Relaxed structures from a DFT study of the aqueous cleavage of the Ga-As bond of Ga(OH)2(H2O)-AsH2 (a cluster model of GaAs) by HCl; 3 further explicit waters, its parts already together

They can include metastable forms and fragments. Learned potentials proposed many of the starting structures.

The reactants' complex (1 As, 1 Cl, 1 Ga, 13 H and 6 O atoms, singlet), relaxed in B3LYP-D4 in a continuum of water:
22
pbc="F F F"
O 1.377 -0.264 -0.412
Ga 0.386 -0.389 1.282
O 0.01 -2.207 1.238
O -1.375 0.297 0.594
As 1.203 0.922 3.132
Cl -1.239 2.317 -1.694
O -1.993 -2.057 -0.564
O 1.793 2.293 -0.893
O -0.322 -0.705 -2.376
H 0.789 -0.513 -1.198
H -0.149 -2.571 2.121
H -1.848 -0.459 0.152
H -1.318 1.018 -0.099
H 1.47 2.111 2.212
H 2.614 0.37 2.949
H -2.775 -2.626 -0.507
H -1.34 -2.387 0.106
H 1.65 0.691 -0.586
H 1.897 2.749 -0.042
H 0.853 2.454 -1.152
H -0.688 0.206 -2.352
H -0.995 -1.25 -1.912

The products' complex (1 As, 1 Cl, 1 Ga, 13 H and 6 O atoms, singlet), relaxed in B3LYP-D4 in a continuum of water:
22
pbc="F F F"
O -0.716 1.571 2.145
Ga 0.643 1.208 0.957
O 1.291 -0.507 1.125
O -0.156 1.199 -0.816
As 2.402 -0.152 -2.492
Cl 2.211 2.763 0.877
O -0.162 -2.424 -0.11
O -3.006 0.228 1.596
O -2.004 -0.539 -0.824
H -0.878 2.521 2.247
H 1.586 -0.706 2.026
H -0.94 0.512 -0.874
H 0.503 0.921 -1.497
H 2.422 -1.67 -2.406
H 3.75 0.018 -1.809
H 2.978 -0.107 -3.9
H -0.462 -3.064 0.552
H 0.393 -1.77 0.392
H -3.735 0.865 1.549
H -2.204 0.766 1.834
H -2.474 -0.31 0.018
H -1.442 -1.323 -0.592

An intermediate (1 As, 1 Cl, 1 Ga, 13 H and 6 O atoms, singlet), relaxed in B3LYP-D4 in a continuum of water:
22
pbc="F F F"
O 0.907 -1.117 0.073
Ga -0.868 -1.238 -0.555
O -1.512 0.549 -0.043
O -0.235 2.342 -1.467
As -1.341 -1.604 -2.907
Cl -1.984 -2.526 0.921
O -1.084 1.142 2.467
O 2.102 1.055 -1.008
O 1.132 -0.395 2.65
H 1.081 -0.731 1.713
H 1.714 0.244 -0.582
H -0.442 2.27 -2.411
H -1.078 1.274 -0.598
H -0.6 -2.939 -2.908
H -0.096 -0.83 -3.333
H 2.633 1.478 -0.316
H -0.289 0.572 2.653
H -1.378 0.794 0.93
H 0.671 1.944 -1.365
H -1.787 0.801 3.042
H 1.032 -1.18 3.209
H 1.421 -1.905 -0.164

An intermediate (1 As, 1 Cl, 1 Ga, 13 H and 6 O atoms, singlet), relaxed in B3LYP-D4 in a continuum of water:
22
pbc="F F F"
O -0.997 1.238 0.796
Ga -0.009 0.946 -0.725
O 1.192 2.312 -0.908
O 0.988 -0.717 -0.52
As -1.379 0.421 -2.71
Cl -3.085 -1.104 1.028
O 0.681 1.08 2.896
O -0.757 -2.64 -0.286
O 2.426 -0.561 1.645
H -1.683 0.538 0.908
H 1.699 2.245 -1.731
H 1.59 -0.694 0.299
H 0.363 -1.51 -0.414
H -0.651 0.5 -4.016
H -2.56 1.318 -2.906
H -1.968 -0.954 -2.709
H 0.029 1.184 2.147
H 1 1.976 3.082
H -0.488 -3.353 0.314
H -1.529 -2.2 0.162
H 1.871 0.082 2.164
H 3.268 -0.107 1.485

A reactant or product on its own (1 Cl, 1 Ga, 4 H and 3 O atoms, singlet), relaxed in B3LYP-D4 in a continuum of water:
9
pbc="F F F"
O 0.357 1.988 -0.088
Ga 0.172 0.253 0.437
O 1.788 -0.512 0.787
O -0.395 -0.667 -1.265
Cl -1.454 -0.184 1.867
H -0.484 2.47 -0.072
H 1.701 -1.365 1.238
H -0.468 -1.638 -1.225
H -1.216 -0.345 -1.68
